Relaxed surfaces of Li3GaZn4Al2Si10S10 (C2/m)

Miller indices refer to the conventional cell with roughly a = 100.4 Å, b = 3.8 Å, c = 6.3 Å, beta = 94.2°. A slab's termination, or an adsorbate's site, needn't be the most stable one. Unless it was free, the lattice is the bulk crystal's, which may come from another functional.

A (100) slab (4 Al, 2 Ga, 6 Li, 20 S, 20 Si and 8 Zn atoms), relaxed in r2SCAN+rVV10:
60
Lattice="3.7791 0 0 0 6.2798 0 0 0 61.9128" pbc="T T F"
S 0 4.927 7.083
Li 0 1 7.289
S 1.89 1.943 8.232
Ga 1.89 4.197 8.157
S 1.89 5.046 10.348
Zn 1.89 1.15 10.367
S 0 1.886 11.532
Zn 0 4.215 11.453
S 0 5.025 13.622
Zn 0 1.071 13.7
S 1.89 1.912 14.815
Zn 1.89 4.31 14.801
S 1.89 5.115 16.917
Al 1.89 1.05 16.961
S 0 1.845 17.98
Li 0 4.286 18.066
Li 0 1.154 20.378
S 0 4.994 20.371
Al 1.89 4.375 21.521
S 1.89 2.074 21.62
Si 1.89 1.438 23.726
Si 1.89 5.366 23.743
Si 0 2.267 24.828
Si 0 4.62 24.885
Si 0 1.452 27.045
Si 0 5.382 27.089
Si 1.89 2.244 28.175
Si 1.89 4.595 28.2
Si 1.89 1.448 30.391
Si 1.89 5.378 30.401
Si 0 2.237 31.521
Si 0 4.588 31.512
Si 0 1.442 33.738
Si 0 5.371 33.713
Si 1.89 4.584 34.823
Si 1.89 2.234 34.867
Si 1.89 5.345 37.027
Si 1.89 1.419 37.084
Si 0 2.248 38.186
Si 0 4.599 38.17
S 0 1.611 40.293
Al 0 5.59 40.392
Li 1.89 2.531 41.534
S 1.89 4.971 41.542
Li 1.89 5.68 43.847
S 1.89 1.841 43.932
Al 0 2.636 44.951
S 0 4.851 44.996
S 0 1.774 47.097
Zn 0 5.656 47.112
Zn 1.89 2.614 48.213
S 1.89 4.941 48.291
S 1.89 1.8 50.381
Zn 1.89 5.75 50.459
Zn 0 2.536 51.546
S 0 4.92 51.565
S 0 1.743 53.681
Ga 0 5.768 53.756
Li 1.89 2.686 54.624
S 1.89 5.039 54.83

A (91-2) slab (20 Al, 10 Ga, 30 Li, 100 S, 100 Si and 40 Zn atoms), relaxed in r2SCAN+rVV10:
300
Lattice="9.8266 0 0 -4.2176 50.7908 0 0 0 26.1252" pbc="T T F"
S 8.02 5.291 6.875
S 1.999 8.032 7.131
Si 5.587 25.983 7.227
S -0.752 16.688 7.31
Si -0.333 28.876 7.383
S -2.666 40.296 7.406
Si 6.67 32.197 7.611
S 5.629 2.545 7.697
Zn 0.277 6.489 7.691
Si 2.231 32.156 7.705
S 1.341 4.466 7.779
Zn 6.016 4.762 7.835
Si 3.049 23.05 7.761
S -1.375 49.869 7.82
S 6.896 12.723 7.911
Si 3.985 19.142 7.894
Si 1.7 29.963 7.85
Li -3.712 50.248 7.918
Si 4.606 21.365 8.044
S 3.069 41.738 8.016
Ga 9.096 3.738 8.117
Zn 5.377 41.493 8.078
Li 2.601 12.978 8.151
Li 7.273 15.031 8.185
Li 3.792 1.141 8.339
Si -0.419 18.552 8.256
Si -2.018 25.499 8.338
Al -2.385 34.386 8.285
Zn 0.725 9.332 8.396
S 2.4 15.244 8.351
Si -0.009 26.832 8.394
S 6.098 36.163 8.385
S 2.303 47.943 8.355
S 5.648 9.219 8.514
S -1.873 46.396 8.545
S 8.978 1.534 8.583
Si 4.498 32.701 8.618
Si 1.782 19.505 8.727
Si 5.184 27.753 8.65
Zn 0.391 46.79 8.674
Zn 3.651 7.982 8.769
S 0.934 11.478 8.894
Si -1.48 23.3 8.909
Si 3.953 25.003 8.905
S 1.207 38.611 8.861
Si 6.731 21.632 8.998
S -0.257 34.796 9.015
Li -3.033 38.45 8.994
Zn -1.716 41.5 8.993
Al 5.769 11.354 9.08
Al 0.514 15.948 9.107
Li 1.661 36.27 9.071
Al 3.008 39.833 9.095
S 4.418 5.783 9.185
Si 3.41 29.174 9.189
Si 0.43 32.652 9.159
Si 7.486 19.439 9.346
Ga 6.925 2.11 9.448
Si -1.734 31.563 9.407
S 9.168 7.835 9.49
Li 8.629 12.421 9.52
Si 2.183 21.679 9.516
Ga -1.78 48.527 9.514
Si 5.401 18.318 9.605
S -3.423 42.938 9.624
Zn 2.549 4.42 9.719
S 5.803 16.164 9.728
Si 1.849 25.966 9.696
Si -1.113 29.234 9.67
Zn 3.2 46.417 9.655
Al 4.939 34.803 9.793
S 1.438 44.89 9.832
Zn 2.119 42.745 9.978
Li 3.823 14.827 10.12
S 2.755 2.21 10.189
Zn 7.149 8.739 10.224
S 4.852 39.435 10.178
Zn -2.751 45.137 10.231
S 7.763 4.188 10.299
S 4.099 12.281 10.308
Si 6.743 28.098 10.328
Si 3.813 31.246 10.277
S -3.771 49.32 10.307
Si 0.958 18.084 10.387
Si 0.2 22.652 10.403
Li 1.832 49.221 10.397
Li 0.73 0.988 10.497
S -0.79 14.666 10.518
S 0.023 41.539 10.47
Si 7.213 25.815 10.605
Al 2.207 11.057 10.68
S 3.261 35.943 10.821
S 2.752 8.839 10.906
Si 5.224 24.624 10.883
Si 2.343 27.928 10.856
Al 0.386 39.303 10.867
Zn 5.825 5.362 10.987
Si 1.849 32.332 11.047
S 6.102 0.846 11.105
S 7.621 10.887 11.15
Si 5.735 22.346 11.082
S 4.932 45.927 11.052
Si -0.982 19.113 11.238
Li -1.103 35.705 11.229
S -1.547 38.21 11.234
Zn 5.401 41.521 11.186
S -0.158 48.129 11.154
Zn 0.78 7.55 11.273
Si 3.695 21.189 11.37
Si 0.92 24.615 11.396
S 6.642 34.388 11.41
Al 7.232 15.705 11.48
Si 0.347 28.947 11.535
Si -2.568 32.275 11.541
S 1.366 5.343 11.586
Si 4.412 18.962 11.671
Zn 0.357 45.929 11.68
Ga 4.221 1.931 11.815
Li 3.929 38.018 11.84
S 6.243 7.439 11.923
S 3.434 42.508 11.884
Ga 5.339 48.038 12.009
Zn 9.298 4.006 12.077
Si 2.485 17.676 12.122
Si -0.594 21.218 12.072
Si 5.294 31.119 12.083
Li 5.749 12.059 12.161
S 2.856 15.536 12.219
Al 2.326 34.407 12.221
S -1.539 44.667 12.168
Si -1.041 25.525 12.285
Si 5.783 28.844 12.323
Zn -0.976 42.463 12.424
S 9.675 1.81 12.508
S 1.159 11.853 12.531
Li 0.728 14.324 12.457
S 1.917 39.13 12.457
S 3.294 48.86 12.527
Si 0.825 30.953 12.61
S 4.826 4.03 12.656
Zn 4.321 8.505 12.661
Si 3.81 27.657 12.687
Zn 3.913 44.632 12.744
Si 7.84 17.663 12.752
Al -0.767 10.697 12.882
Si 7.23 22.063 12.899
Si 4.348 25.399 12.904
S -2.889 41.156 12.922
Li 7.699 0.519 12.965
S 6.255 14.267 12.983
S 0.461 35.378 13.142
S -0.222 8.489 13.203
Si 2.368 24.246 13.221
Si -0.515 27.582 13.226
Al -2.344 38.948 13.243
Li -0.983 49.125 13.16
Zn 2.802 5.013 13.381
Si 2.905 21.988 13.438
Si -1.125 31.982 13.373
Si 5.89 18.692 13.515
Zn 2.394 41.14 13.464
S 1.889 45.615 13.469
S 3.422 0.785 13.598
S 5.557 37.792 13.594
S -2.959 47.835 13.617
Zn 7.691 7.182 13.701
S 4.799 10.515 13.668
Li 5.987 35.321 13.668
Si 0.932 20.801 13.802
Si 7.757 24.12 13.84
Al 4.389 15.238 13.904
S 3.86 34.109 13.906
S 8.255 4.978 13.957
Si 1.422 18.526 14.042
Si 4.231 31.969 14.003
Li 0.967 37.586 13.964
Zn -2.583 45.639 14.048
Ga 1.376 1.607 14.116
Si 7.31 28.427 14.053
S 3.282 7.137 14.241
S 0.472 42.206 14.202
Li 2.786 11.627 14.285
Ga 2.495 47.714 14.31
Zn 6.358 3.715 14.446
Si 2.303 30.683 14.454
S 5.349 44.302 14.539
Si -0.544 17.37 14.584
Si 6.368 20.698 14.59
Al -0.517 33.94 14.646
S 0.073 15.257 14.715
Si 5.796 25.03 14.73
Si 3.021 28.456 14.755
Zn 1.315 8.124 14.939
S 8.262 11.435 14.891
Li 7.818 13.94 14.896
Si -2.129 30.532 14.887
Zn 5.936 42.095 14.852
S 6.873 1.516 14.971
Si 0.981 27.299 15.043
S -0.906 38.758 14.976
S 0.613 48.799 15.02
S 1.783 3.718 15.073
Si 4.867 17.313 15.078
Zn 0.89 44.283 15.138
Si 1.491 25.021 15.242
S 3.963 40.806 15.22
Al 6.329 10.342 15.258
S 3.455 13.702 15.304
Si 4.373 21.717 15.269
Al 4.509 38.588 15.446
Si -0.497 23.83 15.521
S -2.321 34.979 15.607
Li -3.842 48.657 15.628
Li 4.884 0.424 15.728
S 6.692 8.106 15.655
Si 6.515 26.993 15.722
Si 5.758 31.56 15.739
S 0.66 0.325 15.819
Si 2.902 18.399 15.848
Si -0.027 21.547 15.798
S 2.616 37.364 15.817
S -1.048 45.457 15.827
Zn -0.36 4.508 15.894
S 1.864 10.21 15.947
Zn -0.433 40.906 15.902
S 3.96 47.435 15.936
Li 2.892 34.818 16.005
Zn 4.597 6.9 16.147
S 5.278 4.755 16.293
Al 1.777 14.842 16.332
Si 4.866 23.679 16.429
S 0.913 33.481 16.397
Zn 4.166 45.225 16.407
Zn 3.516 3.228 16.471
S 0.312 6.707 16.501
Si 7.828 20.411 16.455
Si 1.314 31.326 16.52
Ga 8.496 1.117 16.612
Si 4.532 27.966 16.609
Li -1.914 37.224 16.605
S -2.452 41.81 16.635
Si -1.378 18.082 16.718
Ga -0.209 47.535 16.677
Si -0.771 30.206 16.779
Si 3.305 20.471 16.936
S 2.297 43.862 16.94
Al 3.708 9.812 17.031
Si 6.286 16.993 16.966
Al 6.202 33.697 17.019
Al 0.947 38.291 17.045
Zn 8.432 8.145 17.133
Li -0.078 11.194 17.131
Li 5.055 13.375 17.054
S 6.972 14.849 17.11
Si -0.015 28.013 17.128
Si 2.763 24.642 17.22
Si -1.632 26.345 17.216
S 5.781 38.167 17.232
S 5.509 11.034 17.264
Si 4.934 30.14 17.399
Zn 3.065 41.663 17.356
Zn 6.324 2.855 17.452
Si 2.217 16.944 17.507
Si 1.532 21.892 17.475
S -2.263 48.111 17.542
S 8.589 3.249 17.58
S 1.068 40.426 17.611
S 0.617 13.482 17.741
Si 6.724 22.813 17.732
Zn 5.991 40.313 17.729
S 4.413 1.702 17.77
Al -0.726 15.259 17.841
Si -1.094 24.146 17.788
S 4.316 34.401 17.774
Li 2.923 48.504 17.786
Si 7.135 31.093 17.869
Li -0.558 34.614 17.94
Zn 1.338 8.152 18.047
Li 4.114 36.667 17.974
Ga -2.38 45.907 18.008
S 3.646 7.907 18.11
Si 2.11 28.28 18.081
Si 2.731 30.503 18.231
S -0.18 36.922 18.214
Li -3.617 50.188 18.208
Si 5.016 19.682 18.275
Zn 0.7 44.883 18.29
S 5.375 45.179 18.347
S 3.873 50.567 18.305
Si 4.484 17.489 18.42
Si 3.666 26.595 18.364
Zn -3.388 43.156 18.435
S 1.086 47.1 18.428
Si 0.045 17.448 18.515
S -0.446 9.349 18.719
Si 7.048 20.769 18.742
S -2.359 32.957 18.815
Si 1.129 23.662 18.898
S 4.717 41.613 18.995
S -1.305 44.354 19.25

A (15 1 0) slab (16 Al, 8 Ga, 24 Li, 80 S, 80 Si and 32 Zn atoms), relaxed in r2SCAN+rVV10:
240
Lattice="6.2798 0 0 -2.5941 57.6066 0 0 0 25.2176" pbc="T T F"
Si 4.653 9.603 6.689
Si 2.183 5.739 6.838
Si 2.187 1.89 6.888
S 4.874 17.393 6.86
S 5.038 21.134 6.927
Si 2.002 55.629 6.927
S 5.026 13.397 6.991
S 4.947 24.895 6.958
S -1.254 28.62 6.982
S -0.66 32.715 7.02
Si -0.379 51.774 7.036
Li 2.739 13.402 7.135
Li 2.702 28.657 7.079
S -0.814 36.481 7.091
S -0.733 40.269 7.178
S -0.521 48.059 7.24
S -0.807 43.965 7.296
Si 4.339 5.737 7.425
Si 2.564 9.572 7.446
Li 1.474 43.984 7.361
Si 4.342 1.855 7.463
Zn 2.937 21.117 7.577
Zn 2.818 24.958 7.63
Si -0.144 55.642 7.565
Al 2.941 17.275 7.749
Zn 1.291 36.453 7.72
Si 1.769 51.824 7.66
Zn 1.408 40.292 7.803
Si 5.331 7.748 7.923
S 1.585 11.412 7.927
Ga 1.31 32.605 7.852
Al 1.565 47.92 7.94
Si 1.499 3.832 8.019
Si 5.435 3.797 8.04
Si 1.398 7.634 7.986
Al 5.497 11.515 7.965
Li -0.662 15.36 8.026
Zn -0.675 19.222 8.042
Ga -0.6 26.817 8.032
Si 1.434 0.043 8.113
Zn -0.594 23.035 8.058
S 1.69 26.805 8.068
Si 2.777 57.493 8.105
S 1.795 19.173 8.172
S 1.78 22.961 8.165
Li -1.301 30.62 8.162
Zn -1.381 34.564 8.196
Zn -1.462 38.38 8.231
Si -1.153 53.656 8.2
Si 2.788 53.824 8.183
S 1.814 15.483 8.324
S 2.447 34.529 8.309
S 2.444 38.292 8.313
S 2.551 42.114 8.263
Al -1.464 42.153 8.28
Li -1.401 45.939 8.342
Si -1.085 49.916 8.28
Si 2.845 49.906 8.326
S 2.452 30.828 8.47
S 2.407 45.967 8.497
Si 2.247 7.669 10.202
Si 4.6 7.655 10.179
Li 2.533 11.538 10.237
S 4.974 11.52 10.24
Si 2.234 3.839 10.259
Si 4.583 3.791 10.267
S 4.823 15.556 10.31
S 4.938 19.266 10.32
S 4.906 23.035 10.317
S 4.938 26.717 10.265
Li 2.471 26.889 10.321
Si 1.988 57.586 10.342
Si 2.231 -0.001 10.356
Zn 2.61 19.228 10.443
Zn 2.528 23.082 10.412
Si -0.358 53.766 10.435
Si 1.992 53.771 10.427
Al 2.621 15.408 10.469
S -0.627 30.821 10.463
S -0.705 34.583 10.468
S -0.679 38.386 10.5
S -0.735 42.057 10.496
Li 1.706 42.177 10.505
Si -0.338 49.908 10.515
Ga 1.597 30.728 10.625
Zn 1.623 34.545 10.569
Zn 1.709 38.401 10.56
S -0.519 46.206 10.647
Si 2.022 49.943 10.572
Al 1.771 46.039 10.718
Si 5.358 5.739 11.295
Si 1.433 5.775 11.336
S 1.609 9.494 11.263
Al 5.587 9.61 11.273
Si 5.375 1.906 11.411
Si 1.449 1.951 11.423
Li 5.636 13.537 11.358
Zn -0.633 17.332 11.43
S 1.779 21.112 11.445
Zn -0.552 21.162 11.392
Ga -0.515 24.943 11.37
S 1.726 24.924 11.442
S 1.812 13.603 11.51
S 1.76 17.317 11.474
Li 4.917 28.805 11.516
Zn -1.496 36.484 11.537
Si -1.145 55.708 11.5
Si 2.782 55.706 11.503
Zn -1.423 32.636 11.555
S 2.472 32.66 11.628
S 2.453 36.423 11.578
S 2.53 40.213 11.612
Al -1.527 40.264 11.567
Si -1.138 51.86 11.576
Si 2.789 51.902 11.597
S 2.444 28.948 11.7
Li -1.407 44.131 11.662
S 2.418 44.135 11.739
Si -1.153 48.033 11.682
Si 2.772 48.029 11.708
Si 2.245 5.821 13.536
Si 4.6 5.825 13.51
S 4.953 9.719 13.478
S 4.927 24.906 13.517
Si 2.23 1.994 13.641
Si 4.582 1.952 13.62
Li 2.499 9.723 13.556
S 4.842 13.641 13.605
S 4.919 17.431 13.64
S 4.899 21.194 13.59
Al 2.619 13.59 13.651
Zn 2.587 17.37 13.681
Zn 2.515 21.218 13.662
Li 2.455 25.049 13.702
S -0.668 36.537 13.743
S -0.721 40.251 13.708
Si -0.357 55.753 13.717
Si 1.996 55.754 13.715
S -0.634 28.93 13.775
Ga 1.607 28.911 13.848
S -0.687 32.742 13.772
Zn 1.644 32.692 13.826
Zn 1.725 36.522 13.788
Si -0.357 51.903 13.794
Si 1.996 51.948 13.807
Li 1.736 40.318 13.86
Al 1.785 44.244 13.945
Si -0.342 48.079 13.882
Si 2.014 48.115 13.922
S -0.518 44.36 13.954
Al 5.6 7.815 14.499
Si 5.35 3.911 14.646
S 1.611 7.648 14.57
Zn -0.531 19.309 14.649
Ga -0.505 23.126 14.593
Si 1.429 3.947 14.703
Li 5.666 11.677 14.712
S 1.826 11.797 14.722
Zn -0.618 15.453 14.657
S 1.77 15.468 14.718
S 1.796 19.271 14.749
Al -1.529 38.446 14.748
Si 1.45 0.088 14.783
Si 5.379 0.083 14.791
S 1.718 23.033 14.755
Zn 4.844 30.772 14.806
Zn -1.518 34.626 14.774
Li 4.901 26.965 14.897
S 2.465 30.819 14.901
S 2.434 34.588 14.897
S 2.548 38.298 14.908
Si -1.14 53.855 14.861
Si 2.789 53.874 14.875
S 2.434 27.137 14.953
Li -1.441 42.316 14.98
S 2.398 42.334 14.978
Si -1.155 46.186 15.016
Si 2.771 46.199 15.038
Si -1.142 50.015 14.959
Si 2.788 50.063 14.95
S 4.964 7.887 16.721
S 4.92 23.026 16.748
Si 2.177 3.938 16.938
Si 4.526 3.948 16.891
Li 2.492 7.915 16.876
Al 2.556 11.701 16.937
S 4.927 15.562 16.904
S 4.925 19.326 16.909
S -0.723 38.371 16.894
Si 4.584 0.03 17.035
Si 2.245 0.198 17.017
S 4.821 11.74 16.955
Zn 2.554 15.474 16.986
Zn 2.472 19.29 17.022
S -0.703 34.681 17.046
Li 2.393 23.234 17.056
S -0.689 30.893 17.053
Si -0.342 53.811 17.105
Si 2 53.967 17.112
S -0.599 27.049 17.15
Ga 1.692 27.037 17.186
Zn 1.686 30.819 17.159
Zn 1.767 34.632 17.176
Li 1.754 38.494 17.191
Si -0.306 46.22 17.232
Si -0.407 50.022 17.198
Si 1.937 50.058 17.178
Al 5.806 5.934 17.277
Al 1.875 42.339 17.253
S -0.493 42.442 17.291
Si 2.04 46.106 17.294
Zn -0.317 13.563 17.415
Ga -0.218 21.249 17.365
Zn -0.199 17.401 17.498
Al 4.43 36.579 17.468
Si 5.602 2.03 17.558
Zn 4.554 28.896 17.588
Zn 4.434 32.737 17.64
Si -1.358 55.818 17.653
Si -1.472 44.282 17.771
Si 3.033 48.117 17.793
Si 3.03 51.999 17.754
Li -0.383 9.87 17.857
S 1.899 9.889 17.922
S 1.613 5.795 17.978
S 1.825 13.585 18.039
S 1.906 17.373 18.126
Li 4.67 25.197 18.139
Li -1.648 40.452 18.083
Si 1.471 2.08 18.181
S 1.752 21.139 18.198
S 2.346 25.235 18.236
S 2.346 40.457 18.227
S 2.425 28.959 18.26
S 2.333 32.72 18.29
Si -1.096 51.964 18.33
Si 2.775 55.832 18.291
S 2.498 36.461 18.358
Si -1.092 48.115 18.38
Si 2.719 44.251 18.529

A (40-1) slab (8 Al, 4 Ga, 12 Li, 40 S, 40 Si and 16 Zn atoms), relaxed in r2SCAN+rVV10 with the first 57 atoms held:
120
Lattice="3.7791 0 0 1.8895 50.9306 0 0 0 28.4834" pbc="T T F"
S 1.89 41.529 11.343
Si 1.89 21.03 11.398
Si 1.89 25.554 11.38
Zn 1.89 7.477 11.704
Ga 1.89 0.629 11.933
Si 3.779 22.286 11.934
Si 3.779 35.797 11.948
Li 3.779 4.208 12.245
S 3.779 37.983 12.208
S 3.779 17.775 12.353
Si 1.89 32.531 12.541
Zn 1.89 48.35 12.533
S 3.779 1.77 12.573
S 1.89 14.357 12.84
Al 1.89 19.016 12.762
Si 1.89 34.856 12.957
Si 3.779 29.235 13.122
Zn 3.779 45.08 13.214
S 3.779 49.579 13.168
S 3.779 11.132 13.504
Li 3.779 15.632 13.456
Si 3.779 31.557 13.519
Si 1.89 25.939 13.699
S 1.89 46.363 13.714
Li 1.89 41.863 13.762
S 1.89 7.917 14.05
Zn 1.89 12.416 14.004
Si 1.89 28.26 14.096
Si 3.779 22.639 14.261
S 3.779 43.139 14.378
Al 3.779 38.48 14.456
S 3.779 4.795 14.645
Zn 3.779 9.146 14.685
Si 3.779 24.964 14.677
S 1.89 39.72 14.865
Li 3.779 2.357 14.973
S 1.89 19.513 15.01
Ga 1.89 5.936 15.285
Si 1.89 21.699 15.27
Si 1.89 35.21 15.284
Zn 3.779 50.019 15.514
Si 3.779 31.941 15.838
Si 3.779 36.465 15.82
S 1.89 1.323 15.919
S 3.779 15.966 15.875
Zn 1.89 46.707 16.016
Li 3.779 18.449 16.133
S 1.89 12.838 16.364
Si 1.89 28.679 16.409
Si 1.89 33.173 16.419
S 1.89 48.984 16.435
Al 3.779 43.487 16.566
Al 1.89 15.102 16.836
S 3.779 9.605 16.967
Si 3.779 25.417 16.983
Si 3.779 29.911 16.993
S 3.779 45.752 17.038
S 1.89 45.507 7.431
Zn 3.779 44.288 7.575
S 1.89 6.924 7.867
S 3.779 42.133 8.221
Li 1.89 40.838 8.319
S 3.779 3.789 8.365
Si 1.89 33.982 8.722
S 1.89 38.553 8.796
Zn 3.779 7.659 8.857
Ga 1.89 4.916 9.033
Al 3.779 37.289 9.05
Li 3.779 1.745 9.458
S 3.779 14.781 9.636
S 1.89 0.339 9.689
Si 3.779 35.017 9.683
Zn 1.89 45.581 9.728
Zn 3.779 49.064 9.815
Si 1.89 27.439 9.962
S 1.89 11.714 10.134
Li 3.779 16.999 10.195
Si 3.779 30.767 10.247
Si 1.89 32.109 10.186
S 1.89 47.904 10.21
Al 3.779 42.448 10.449
Al 1.89 13.918 10.619
Si 3.779 28.54 10.778
S 3.779 44.711 10.814
S 3.779 8.565 10.919
Zn 3.779 10.941 11.141
Si 3.779 24.357 11.087
S 1.89 5.233 11.295
Li 1.89 39.085 11.308
Zn 1.89 8.448 17.382
Zn 3.779 11.943 17.438
Li 1.89 40.243 17.397
S 1.89 6.248 17.526
S 1.89 42.636 17.477
Si 1.89 22.147 17.59
Si 1.89 26.655 17.589
Li 3.779 4.855 17.803
Si 3.779 37.244 18.131
Ga 1.89 1.661 18.181
Si 3.779 23.408 18.158
Si 1.89 35.965 18.525
S 3.779 39.258 18.472
Zn 1.89 49.866 18.498
S 3.779 18.892 18.58
S 3.779 2.801 18.83
Si 1.89 33.642 18.75
Al 1.89 20.168 18.991
S 1.89 15.364 19.06
Li 3.779 16.709 19.349
Si 3.779 30.683 19.334
S 3.779 50.648 19.441
Zn 1.89 13.192 19.638
S 3.779 11.964 19.734
Si 1.89 29.396 19.692
Si 1.89 27.08 19.934
Si 3.779 32.95 19.988
Si 3.779 24.162 20.5
Si 1.89 22.882 20.753
S 1.89 20.837 21.159
Si 3.779 26.415 21.192

A (60-1) slab (8 Al, 4 Ga, 12 Li, 40 S, 40 Si and 16 Zn atoms), relaxed in r2SCAN+rVV10 with the first 44 atoms held:
120
Lattice="3.7791 0 0 1.8895 52.391 0 0 0 26.4091" pbc="T T F"
Si 1.89 37.351 11.046
S 1.89 16.355 11.08
Al 3.779 45.722 11.341
Si 3.779 38.661 11.429
Li 3.779 17.694 11.541
Si 3.779 24.748 11.513
S 3.779 48.026 11.543
Li 3.779 6.208 11.687
Si 3.779 27.106 11.652
Ga 1.89 2.616 11.799
Si 3.779 34.171 11.981
S 3.779 13.232 12.12
S 3.779 3.825 12.3
Si 1.89 35.462 12.413
Li 1.89 42.482 12.434
S 1.89 44.977 12.398
Zn 1.89 14.565 12.465
S 1.89 21.732 12.626
Si 1.89 23.932 12.626
Zn 1.89 51.891 12.774
Si 1.89 30.998 12.933
S 1.89 10.103 13.041
S 1.89 0.795 13.26
Si 3.779 32.291 13.368
Zn 3.779 11.399 13.527
Si 3.779 39.357 13.675
S 3.779 41.558 13.675
Zn 3.779 48.724 13.836
S 3.779 18.312 13.903
Li 3.779 20.807 13.867
Si 3.779 27.827 13.888
S 3.779 7.073 14.001
S 1.89 50.058 14.181
Si 1.89 29.119 14.32
Ga 1.89 8.282 14.502
Li 3.779 4.691 14.614
Si 1.89 36.184 14.649
S 1.89 15.263 14.758
Si 1.89 38.542 14.788
Li 1.89 45.595 14.761
Si 1.89 24.628 14.872
Al 1.89 17.567 14.96
S 3.779 46.934 15.222
Si 3.779 25.938 15.255
S 1.89 8.384 7.017
S 3.779 39.634 7.723
S 3.779 5.325 7.868
Zn 3.779 9.238 7.91
S 3.779 16.5 7.872
S 1.89 48.496 8.085
Li 3.779 18.807 8.22
Si 1.89 27.062 8.286
Si 1.89 34.128 8.298
Si 3.779 37.64 8.321
Zn 3.779 47.293 8.327
Ga 1.89 6.522 8.401
Si 1.89 22.503 8.505
S 1.89 13.455 8.691
Si 3.779 25.819 8.756
Si 1.89 36.424 8.777
Al 1.89 15.713 8.913
Li 3.779 3.393 9.149
Li 1.89 43.861 9.056
S 3.779 45.205 9.157
Si 3.779 23.574 9.329
S 1.89 2.044 9.609
Si 3.779 33.637 9.637
S 3.779 10.391 9.846
Zn 3.779 12.8 9.782
Al 3.779 40.485 9.822
Si 3.779 31.348 9.961
Zn 3.779 52.261 10.018
S 1.89 41.783 10.091
S 3.779 19.707 10.353
Al 1.89 21.039 10.417
Zn 1.89 48.776 10.369
Si 1.89 27.887 10.499
S 1.89 51.152 10.543
S 1.89 7.1 10.613
Si 1.89 30.241 10.642
Zn 1.89 9.372 10.726
Zn 1.89 1.498 15.586
Si 3.779 33.01 15.617
S 1.89 3.776 15.682
Si 3.779 35.39 15.741
S 3.779 12.137 15.757
S 1.89 43.631 15.842
Zn 3.779 14.513 15.934
Al 3.779 42.367 15.869
S 3.779 21.523 16.239
Zn 1.89 11.028 16.286
S 3.779 0.473 16.464
Al 1.89 22.826 16.497
Zn 1.89 50.434 16.538
Si 1.89 29.884 16.628
S 1.89 8.855 16.692
Si 1.89 32.26 16.765
S 1.89 18.087 17.141
Li 3.779 7.507 17.171
Si 1.89 38.269 17.175
Li 3.779 19.439 17.251
Al 3.779 47.504 17.409
Si 3.779 26.915 17.504
Si 3.779 36.969 17.628
S 3.779 49.774 17.626
Si 3.779 29.229 17.847
Ga 1.89 4.361 17.891
Si 1.89 25.689 17.947
Si 1.89 40.444 17.939
Zn 1.89 16 17.974
Li 1.89 44.288 18.143
S 3.779 14.796 18.216
Si 3.779 34.785 18.315
Si 3.779 41.688 18.263
Zn 3.779 1.642 18.389
S 3.779 5.561 18.422
S 1.89 46.675 18.406
S 1.89 23.712 18.59
Si 1.89 33.533 18.801
S 1.89 2.505 19.279
